Relaxed point defects in TeIn2Se4 (C2/m)

Each is one defect in a periodic cell, named by the atoms that it adds and removes. Nearby atoms may have rearranged, and its site needn't be the most stable one. Unless it was free, the lattice is the bulk crystal's, which may come from another functional.

Te in place of one In atom (In15Se32Te9, charge +1), loosely relaxed in r2SCAN+rVV10:
56
Lattice="5.3217 -8.1052 -7.7534 -5.3217 -8.1052 7.7534 -12.7084 0 -0.1002" pbc="T T T"
Te -7.391 -8.099 -7.839
Se -3.262 -8.079 -7.129
Te -1.426 -8.116 -5.271
In -8.008 -6.093 -4.75
Se -5.302 -10.151 -4.733
In -7.999 -10.085 -4.743
Se -5.313 -6.04 -4.732
Se 1.487 -8.108 -4.625
Se -1.889 -9.968 -3.264
Se -1.939 -6.262 -3.283
In -5.698 -12.171 -3.099
Se -8.378 -12.144 -3.113
In 0.823 -10.116 -3.098
In -5.564 -8.096 -3.089
In 0.781 -6.129 -3.08
Se -8.398 -4.042 -3.113
In -5.72 -4.026 -3.093
Se -8.228 -8.086 -3.038
Se -10.884 -14.147 -0.891
Se -10.896 -10.119 -0.866
Se -10.92 -6.072 -0.855
Se -10.902 -2.078 -0.877
Se -4.624 -12.288 -0.785
Se -4.49 -8.091 -0.786
Se -4.636 -3.907 -0.781
Te -6.563 -14.202 -0.059
Te -6.567 -2.012 -0.059
Te -0.026 -12.133 0.002
Te -6.349 -10.112 -0.014
Te -0.06 -8.105 -0.021
Te -6.36 -6.104 0.009
Te -0.061 -4.067 0.002
Se -8.226 -12.104 0.813
Se -1.89 -10.151 0.791
Se -8.172 -8.11 0.799
Se -1.899 -6.096 0.803
Se -8.233 -4.102 0.832
Se -1.805 -14.192 0.851
Se -1.817 -1.999 0.871
In -13.42 -10.143 2.935
Se -10.722 -10.148 2.942
Se -10.71 -6.061 2.946
In -13.409 -6.04 2.936
Se -4.324 -12.165 3.039
In -6.993 -12.132 3.041
In -6.974 -4.095 3.047
Se -4.303 -4.079 3.021
In -7.036 -8.113 3.079
Se -4.359 -8.133 3.05
In -11.054 -8.106 4.549
Se -13.735 -8.094 4.574
Se -7.361 -10.156 4.735
In -4.661 -10.149 4.723
Se -7.337 -6.069 4.738
In -4.635 -6.099 4.706
Se -10.014 -8.108 6.878

In in place of one Se atom (In17Se31Te8, charge +1), loosely relaxed in r2SCAN+rVV10:
56
Lattice="5.3217 -8.1052 -7.7534 -5.3217 -8.1052 7.7534 -12.7084 0 -0.1002" pbc="T T T"
Te -7.433 -8.112 -7.782
In -1.442 -7.933 -5.174
Se -5.344 -10.118 -4.854
Se -5.312 -6.091 -4.765
In -8.027 -10.099 -4.739
Se 1.233 -8.065 -4.691
In -8.005 -6.128 -4.736
Se -2.017 -9.901 -3.379
In -5.597 -12.14 -3.159
Se -8.301 -12.145 -3.09
In 0.641 -10.047 -3.075
In -5.571 -8.145 -3.118
Se -1.994 -6.172 -3.137
In 0.667 -6.081 -3.055
Se -8.34 -4.098 -3.077
In -5.641 -4.097 -3.059
Se -8.262 -8.111 -3.034
Se -4.38 -12.012 -0.967
Se -10.936 -10.037 -0.882
Se -10.918 -2.103 -0.851
Se -10.767 -14.248 -0.846
Se -4.448 -8.093 -0.841
Se -10.978 -6.103 -0.833
Se -4.537 -4.005 -0.768
Te -6.157 -10.19 -0.079
Te -6.585 -2.147 -0.098
Te -12.736 -12.081 -0.017
Te -0.036 -8.073 -0.006
Te -6.359 -6.184 0.021
Te -0.166 -4.098 0.055
Te -6.533 -14.245 0.298
Se -1.867 -10.274 0.82
Se -8.132 -8.132 0.817
Se -1.975 -6.056 0.836
Se -8.236 -4.198 0.839
Se -1.791 -14.176 0.852
Se -8.15 -12.112 0.895
Se -1.868 -1.983 0.877
Se -10.657 -6.094 2.945
In -13.333 -5.951 2.884
In -13.338 -10.248 2.954
Se -10.666 -10.161 3.006
Se -4.346 -12.143 3.066
In -7.008 -8.083 3.081
Se -4.312 -8.102 3.066
In -6.996 -4.054 3.062
Se -4.304 -4.034 3.102
In -7.039 -12.103 3.183
Se -13.7 -8.086 4.483
In -10.994 -8.099 4.61
In -4.649 -10.12 4.719
In -4.592 -6.086 4.742
Se -7.34 -10.061 4.805
Se -7.287 -6.052 4.765
Se -10.095 -8.188 6.982
In -14.12 -8.201 7.323

In in place of one Se atom (In17Se31Te8, charge +3), loosely relaxed in r2SCAN+rVV10:
56
Lattice="5.3217 -8.1052 -7.7534 -5.3217 -8.1052 7.7534 -12.7084 0 -0.1002" pbc="T T T"
Te -7.4 -8.099 -7.744
In -1.411 -8.134 -5.199
In -7.991 -10.065 -4.677
Se -5.299 -10.136 -4.698
Se 1.241 -8.117 -4.735
In -8.002 -6.112 -4.682
Se -5.31 -6.064 -4.72
Se -1.977 -9.977 -3.266
Se -1.999 -6.26 -3.313
In -5.673 -12.159 -3.061
Se -8.354 -12.149 -3.081
In 0.687 -10.097 -3.078
In 0.664 -6.141 -3.09
Se -8.359 -4.04 -3.063
In -5.667 -4.046 -3.075
Se -8.264 -8.089 -2.979
In -5.563 -8.091 -3.041
Se -10.745 -14.17 -0.858
Se -10.955 -10.026 -0.852
Se -10.986 -6.151 -0.859
Se -4.412 -8.04 -0.782
Se -10.779 -2.03 -0.847
Se -4.626 -12.441 -0.735
Se -4.643 -3.787 -0.735
Te -6.547 -14.233 0.002
Te -6.288 -10.085 0.039
Te -0.035 -8.106 -0.049
Te -6.277 -6.106 0.039
Te -0.084 -12.092 0.079
Te -0.117 -4.113 0.084
Te -6.61 -2.017 0.052
Se -8.152 -12.031 0.835
Se -1.92 -10.294 0.758
Se -8.071 -8.116 0.802
Se -1.951 -5.933 0.758
Se -1.769 -14.211 0.888
Se -8.198 -4.151 0.885
Se -1.78 -1.969 0.903
In -13.335 -5.885 2.839
In -13.36 -10.292 2.872
Se -10.679 -10.172 2.929
Se -10.658 -6.039 2.952
Se -4.295 -12.164 3.084
In -6.986 -12.133 3.106
In -6.971 -8.114 3.114
Se -4.286 -8.12 3.071
In -7 -4.098 3.145
Se -4.309 -4.071 3.091
Se -13.702 -8.086 4.373
In -11.012 -8.113 4.5
In -4.597 -10.134 4.738
In -4.59 -6.11 4.743
Se -7.294 -10.134 4.788
Se -7.289 -6.113 4.809
Se -10.133 -8.128 6.916
In -14.258 -8.115 7.096

In in place of one Se atom (In17Se31Te8, charge -1), loosely relaxed in r2SCAN+rVV10:
56
Lattice="5.3217 -8.1052 -7.7534 -5.3217 -8.1052 7.7534 -12.7084 0 -0.1002" pbc="T T T"
Te 5.187 -8.091 -7.69
In -3.697 -8.088 -7.566
In -1.306 -8.124 -5.37
Se -5.351 -10.131 -4.875
In -8.025 -10.106 -4.771
Se -5.362 -6.057 -4.82
Se 1.328 -8.141 -4.697
In -8.031 -6.086 -4.747
Se -1.98 -9.947 -3.373
Se -1.963 -6.338 -3.278
In -5.549 -8.11 -3.178
Se -8.311 -12.107 -3.064
In -5.597 -12.13 -3.137
In 0.653 -10.122 -3.11
Se -8.245 -8.11 -3.07
In 0.661 -6.158 -3.113
Se -8.351 -4.08 -3.052
In -5.644 -4.062 -3.049
Se -4.337 -11.893 -1.001
Se -4.286 -4.43 -0.985
Se -11.021 -14.077 -0.925
Se -10.962 -10.134 -0.904
Se -4.503 -8.19 -0.864
Se -10.943 -6.11 -0.913
Se -10.981 -2.063 -0.933
Te -6.278 -10.184 -0.06
Te -6.194 -6.09 -0.115
Te -0.107 -12.077 0.032
Te -0.056 -4.13 0.013
Te -0.05 -8.113 0.063
Te -6.505 -1.939 0.086
Te -6.442 -14.25 0.236
Se -8.164 -4.048 0.736
Se -8.209 -8.156 0.761
Se -1.859 -2.049 0.847
Se -1.885 -14.181 0.88
Se -8.217 -12.19 0.873
Se -1.875 -6.106 0.917
Se -1.906 -10.087 0.958
Se -4.385 -12.199 3.009
In -7.089 -8.126 2.993
Se -4.377 -8.127 3.019
Se -10.708 -6.108 2.995
In -13.372 -6.032 3.046
Se -4.316 -4.071 3.009
In -7.015 -4.043 2.988
In -7.094 -12.21 3.14
In -13.379 -10.135 3.076
Se -10.717 -10.098 3.067
In -4.703 -10.177 4.642
In -4.713 -6.092 4.641
Se -7.385 -10.125 4.731
Se -13.694 -8.069 4.726
Se -7.383 -6.059 4.653
In -10.986 -8.073 4.761
Se -9.848 -8.04 7.009

In in place of one Se atom (In17Se31Te8, charge -3), loosely relaxed in r2SCAN+rVV10:
56
Lattice="5.3217 -8.1052 -7.7534 -5.3217 -8.1052 7.7534 -12.7084 0 -0.1002" pbc="T T T"
In -3.08 -8.203 -7.51
Se 0.905 -8.232 -4.975
In -8.003 -10.099 -4.882
In -2.023 -8.235 -4.909
In -8.05 -6.006 -4.751
Se -5.358 -10.157 -4.686
Se -5.412 -5.952 -4.609
In 0.625 -6.247 -3.331
Se -8.42 -12.081 -3.177
In 0.688 -10.117 -3.176
Se -8.396 -8.107 -3.173
In -5.702 -8.077 -3.097
Se -2.003 -6.196 -3.131
Se -1.947 -10.214 -3.034
Se -8.463 -4.047 -3.018
In -5.743 -12.209 -2.941
In -5.745 -3.876 -2.762
Se -11.059 -6.112 -1.091
Se -10.922 -10.065 -0.985
Se -10.818 -14.017 -0.903
Se -4.314 -11.828 -0.916
Se -4.515 -8.2 -0.851
Se -4.146 -4.574 -0.916
Se -10.438 -1.561 -0.562
Te -0.091 -4.056 -0.366
Te -6.566 -14.188 -0.191
Te -6.28 -1.971 -0.232
Te -12.705 -12.072 -0.081
Te -6.299 -10.169 -0.06
Te -12.549 -16.102 -0.006
Te -0.187 -8.08 0.019
Te -6.163 -6.097 -0.037
Se -8.025 -4.018 0.711
Se -1.735 -1.917 0.698
Se -8.236 -12.204 0.79
Se -1.837 -14.079 0.855
Se -1.887 -10.177 0.89
Se -8.208 -8.117 0.851
Se -2.07 -6.345 0.96
In -13.389 -6.001 2.91
Se -10.703 -5.937 2.896
In -13.445 -10.158 3.045
Se -10.773 -10.232 2.974
In -6.986 -8.219 3.045
In -6.986 -4.083 3.022
Se -4.29 -4.138 3.016
In -7.08 -12.2 3.066
Se -4.401 -12.113 3.079
Se -4.337 -8.366 3.348
In -10.942 -8.062 4.423
Se -13.62 -8.038 4.588
Se -7.531 -10.182 4.692
Se -7.31 -6.121 4.673
In -4.629 -6.144 4.709
In -4.755 -10.391 5.187
Se -9.904 -7.989 6.714

In in place of one Se atom (In17Se31Te8, charge +2, atomic moments summing to 0.6 μB), loosely relaxed in r2SCAN+rVV10:
56
Lattice="5.3217 -8.1052 -7.7534 -5.3217 -8.1052 7.7534 -12.7084 0 -0.1002" pbc="T T T"
Te -7.449 -8.108 -7.752
In -1.457 -8.012 -5.18
Se -5.331 -10.123 -4.794
In -8.02 -10.082 -4.711
Se 1.215 -8.083 -4.724
In -8.008 -6.119 -4.71
Se -5.312 -6.082 -4.744
Se -2.012 -9.941 -3.308
Se -1.993 -6.198 -3.179
Se -8.322 -12.141 -3.079
In -5.622 -12.142 -3.115
In 0.655 -10.069 -3.092
In -5.571 -8.125 -3.083
In 0.672 -6.103 -3.078
Se -8.339 -4.069 -3.071
In -5.642 -4.074 -3.069
Se -8.273 -8.101 -3.012
Se -10.754 -14.23 -0.861
Se -4.497 -12.164 -0.856
Se -10.926 -10.05 -0.892
Se -10.949 -6.113 -0.863
Se -10.851 -2.057 -0.859
Se -4.455 -8.122 -0.805
Se -4.581 -3.888 -0.757
Te -12.676 -8.089 -0.128
Te -6.244 -10.184 -0.031
Te -6.355 -6.171 -0.003
Te -6.594 -2.078 -0.013
Te -0.066 -12.075 0.081
Te -0.133 -4.114 0.086
Te -6.583 -14.277 0.197
Se -1.864 -10.266 0.797
Se -8.122 -8.105 0.818
Se -1.926 -6.004 0.797
Se -8.206 -4.158 0.848
Se -1.794 -14.189 0.872
Se -8.178 -12.118 0.888
Se -1.837 -1.988 0.885
In -13.338 -10.253 2.931
Se -10.662 -6.065 2.944
In -13.332 -5.92 2.884
Se -10.666 -10.157 2.977
Se -4.296 -8.115 3.043
Se -4.328 -12.15 3.06
In -6.995 -8.099 3.093
In -7.003 -4.067 3.103
Se -4.308 -4.053 3.089
In -7.022 -12.12 3.162
Se -13.679 -8.085 4.457
In -10.973 -8.096 4.57
In -4.609 -10.124 4.709
In -4.574 -6.107 4.722
Se -7.304 -10.094 4.799
Se -7.275 -6.076 4.779
Se -10.096 -8.135 6.966
In -14.218 -8.168 7.185

In in place of one Se atom (In17Se31Te8, charge -2, atomic moments summing to 0.6 μB), loosely relaxed in r2SCAN+rVV10:
56
Lattice="5.3217 -8.1052 -7.7534 -5.3217 -8.1052 7.7534 -12.7084 0 -0.1002" pbc="T T T"
In -3.213 -8.165 -7.752
In -1.791 -8.164 -5.156
In -7.985 -10.065 -4.885
Se 1.038 -8.222 -4.916
Se -5.305 -10.061 -4.805
In -8.041 -6 -4.732
Se -5.397 -5.933 -4.642
In 0.618 -6.238 -3.289
Se -8.312 -12.061 -3.167
Se -1.985 -10.159 -3.219
In 0.662 -10.14 -3.163
Se -2.018 -6.276 -3.19
In -5.623 -12.093 -3.145
Se -8.339 -8.104 -3.147
In -5.648 -8.037 -3.109
Se -8.447 -4.038 -3.002
In -5.733 -3.889 -2.782
Se -10.944 -10.064 -0.976
Se -11.082 -6.122 -1.045
Se -10.834 -14.023 -0.894
Se -4.432 -12.031 -0.938
Se -4.478 -8.314 -0.866
Se -4.152 -4.595 -0.924
Se -10.552 -1.654 -0.598
Te -0.102 -4.068 -0.327
Te -6.342 -1.993 -0.179
Te -12.707 -12.044 -0.075
Te -6.115 -6.149 -0.06
Te -12.644 -16.083 -0.014
Te -6.536 -14.123 0.029
Te -6.353 -10.166 -0.039
Te -0.208 -8.088 0.057
Se -8.017 -4.113 0.663
Se -1.764 -1.923 0.72
Se -8.179 -8.189 0.838
Se -1.843 -14.08 0.879
Se -8.274 -12.17 0.877
Se -1.906 -10.198 0.93
Se -2.088 -6.359 0.993
In -13.364 -5.97 2.907
Se -10.674 -5.99 2.87
Se -10.769 -10.162 3.039
In -6.955 -4.119 2.968
Se -4.267 -4.147 3.022
Se -4.443 -12.117 3.094
In -13.438 -10.137 3.077
In -6.995 -8.214 3.066
In -7.129 -12.182 3.163
Se -4.35 -8.372 3.334
In -10.954 -8.013 4.536
Se -13.639 -7.996 4.626
In -4.623 -6.157 4.709
Se -7.309 -6.109 4.668
Se -7.545 -10.145 4.763
In -4.79 -10.389 5.163
Se -9.945 -7.963 6.849

In in place of one Te atom (In17Se32Te7, charge -3), relaxed in r2SCAN+rVV10:
56
Lattice="5.3217 -8.1052 -7.7534 -5.3217 -8.1052 7.7534 -12.7084 0 -0.1002" pbc="T T T"
In -6.493 -8.083 -7.144
Se -2.728 -8.224 -6.99
In -8.015 -10.049 -4.845
Se 0.957 -8.197 -4.783
In -8.063 -5.989 -4.81
Se -5.347 -6.03 -4.771
In -1.727 -8.239 -4.677
Se -5.326 -10.178 -4.592
Se -8.367 -8.028 -3.158
Se -2.027 -6.085 -3.214
In 0.646 -6.102 -3.183
Se -8.478 -12.04 -3.139
In 0.687 -10.2 -3.08
In -5.686 -8.037 -3.068
Se -8.306 -4.018 -3.092
In -5.597 -3.951 -3.133
Se -2.023 -10.224 -2.977
In -5.823 -12.111 -2.859
Se -10.788 -14.069 -1.066
Se -10.894 -2.113 -1.141
Se -10.919 -6.1 -1.028
Se -10.879 -10.009 -0.94
Se -4.392 -4.149 -0.903
Se -4.541 -8.028 -0.836
Se -4.726 -12.009 -0.591
Te -12.685 -12.234 -0.092
Te -6.346 -6.029 -0.055
Te -6.082 -2.054 -0.105
Te -6.759 -10.03 0.014
Te 0.002 -8.069 -0.035
Te -0.043 -3.944 -0.04
Te -6.267 -14.211 0.186
Se -1.677 -14.225 0.729
Se -8.712 -11.576 0.736
Se -8.369 -7.78 0.8
Se -8.166 -3.998 0.798
Se -1.761 -1.999 0.758
Se -1.808 -10.145 0.85
Se -1.849 -6.045 0.873
In -7.001 -12.509 2.44
Se -4.22 -12.247 2.894
Se -4.434 -8.162 2.921
In -13.417 -10.06 3.02
Se -10.773 -9.98 3.013
In -7.13 -8.23 2.968
In -13.404 -5.996 3.01
Se -4.405 -4.141 3.014
In -7.092 -4.133 3.071
Se -10.737 -5.985 3.176
Se -7.35 -10.428 4.341
In -4.737 -10.271 4.511
Se -13.772 -8.029 4.687
Se -7.377 -6.197 4.716
In -4.701 -6.2 4.65
In -11.076 -8.04 4.822
Se -9.482 -8.543 6.682
